Relaxed crystal structures

Lu2NiMnO6 (P21/c), relaxed in r2SCAN:
{"group": "P2_1/c", "cell": {"a": 5.134, "b": 5.505, "c": 9.058, "beta": 125.28}, "sites": [["Lu", "4e", 0.2291, 0.0761, 0.7515], ["Mn", "2a", 0, 0, 0], ["Ni", "2d", 0.5, 0, 0.5], ["O", "4e", 0.1174, 0.205, 0.439], ["O", "4e", 0.2473, 0.6847, 0.4452], ["O", "4e", 0.3591, 0.0411, 0.2419]]}

NiMnCr2O6 (R3), relaxed in r2SCAN:
{"group": "R3", "cell": {"a": 4.946, "c": 13.474}, "sites": [["Cr", "3a", 0, 0, 0.346], ["Cr", "3a", 0, 0, 0.8495], ["Ni", "3a", 0, 0, 0.1447], ["Mn", "3a", 0, 0, 0.6524], ["O", "9b", 0.3094, 0.9908, 0.2524], ["O", "9b", 0.7089, 0.0084, 0.7475]]}

CuMnCr2O6 (P1), relaxed in r2SCAN:
{"group": "P1", "cell": {"a": 5.389, "b": 5.317, "c": 5.319, "alpha": 55.83, "beta": 54.54, "gamma": 55.55}, "sites": [["Cr", "1a", 0.346, 0.346, 0.346], ["Cr", "1a", 0.853, 0.8496, 0.8513], ["Cu", "1a", 0.1405, 0.1478, 0.1399], ["Mn", "1a", 0.6538, 0.6577, 0.6513], ["O", "1a", 0.577, 0.9331, 0.2629], ["O", "1a", 0.2618, 0.5668, 0.9327], ["O", "1a", 0.9392, 0.2602, 0.5569], ["O", "1a", 0.4574, 0.0556, 0.7367], ["O", "1a", 0.7268, 0.47, 0.045], ["O", "1a", 0.05, 0.737, 0.4571]]}

LiMnCr2O6 (R3), relaxed in r2SCAN:
{"group": "R3", "cell": {"a": 4.885, "c": 13.36}, "sites": [["Cr", "3a", 0, 0, 0.654], ["Cr", "3a", 0, 0, 0.8531], ["Li", "3a", 0, 0, 0.1356], ["Mn", "3a", 0, 0, 0.3464], ["O", "9b", 0.3183, 0.0034, 0.2569], ["O", "9b", 0.7161, 0.0313, 0.75]]}

Ni2MnTeO6 (R3), relaxed in r2SCAN:
{"group": "R3", "cell": {"a": 5.203, "c": 13.681}, "sites": [["Ni", "3a", 0, 0, 0.352], ["Ni", "3a", 0, 0, 0.6467], ["Mn", "3a", 0, 0, 0.8629], ["Te", "3a", 0, 0, 0.1486], ["O", "9b", 0.277, 0.9796, 0.244], ["O", "9b", 0.6697, 0.9724, 0.7463]]}

Ni2MnTeO6 (R3), relaxed in r2SCAN:
{"group": "R3", "cell": {"a": 5.167, "c": 13.944}, "sites": [["Mn", "3a", 0, 0, 0.362], ["Ni", "3a", 0, 0, 0.6392], ["Ni", "3a", 0, 0, 0.8414], ["Te", "3a", 0, 0, 0.1522], ["O", "9b", 0.2956, 0.9926, 0.2383], ["O", "9b", 0.6724, 0.9602, 0.7461]]}

Ni2MnTeO6 (R3), relaxed in r2SCAN+U:
{"group": "R3", "cell": {"a": 5.191, "c": 13.957}, "sites": [["Mn", "3a", 0, 0, 0.362], ["Ni", "3a", 0, 0, 0.6373], ["Ni", "3a", 0, 0, 0.8409], ["Te", "3a", 0, 0, 0.1504], ["O", "9b", 0.2921, 0.9904, 0.236], ["O", "9b", 0.6704, 0.9554, 0.7442]]}

CuMnCr2O6 (P1), relaxed in r2SCAN:
{"group": "P1", "cell": {"a": 4.906, "b": 8.825, "c": 4.979, "alpha": 32.17, "beta": 60.62, "gamma": 56.9}, "sites": [["Cu", "1a", 0.2055, 0.7363, 0.1539], ["Mn", "1a", 0.6922, 0.2708, 0.1095], ["Cr", "1a", 0, 0.346, 0.346], ["Cr", "1a", 0.493, 0.8619, 0.3265], ["O", "1a", 0.0842, 0.0694, 0.4018], ["O", "1a", 0.296, 0.5521, 0.7489], ["O", "1a", 0.4068, 0.0644, 0.7134], ["O", "1a", 0.6192, 0.5498, 0.0182], ["O", "1a", 0.769, 0.081, 0.024], ["O", "1a", 0.8886, 0.5578, 0.4246]]}
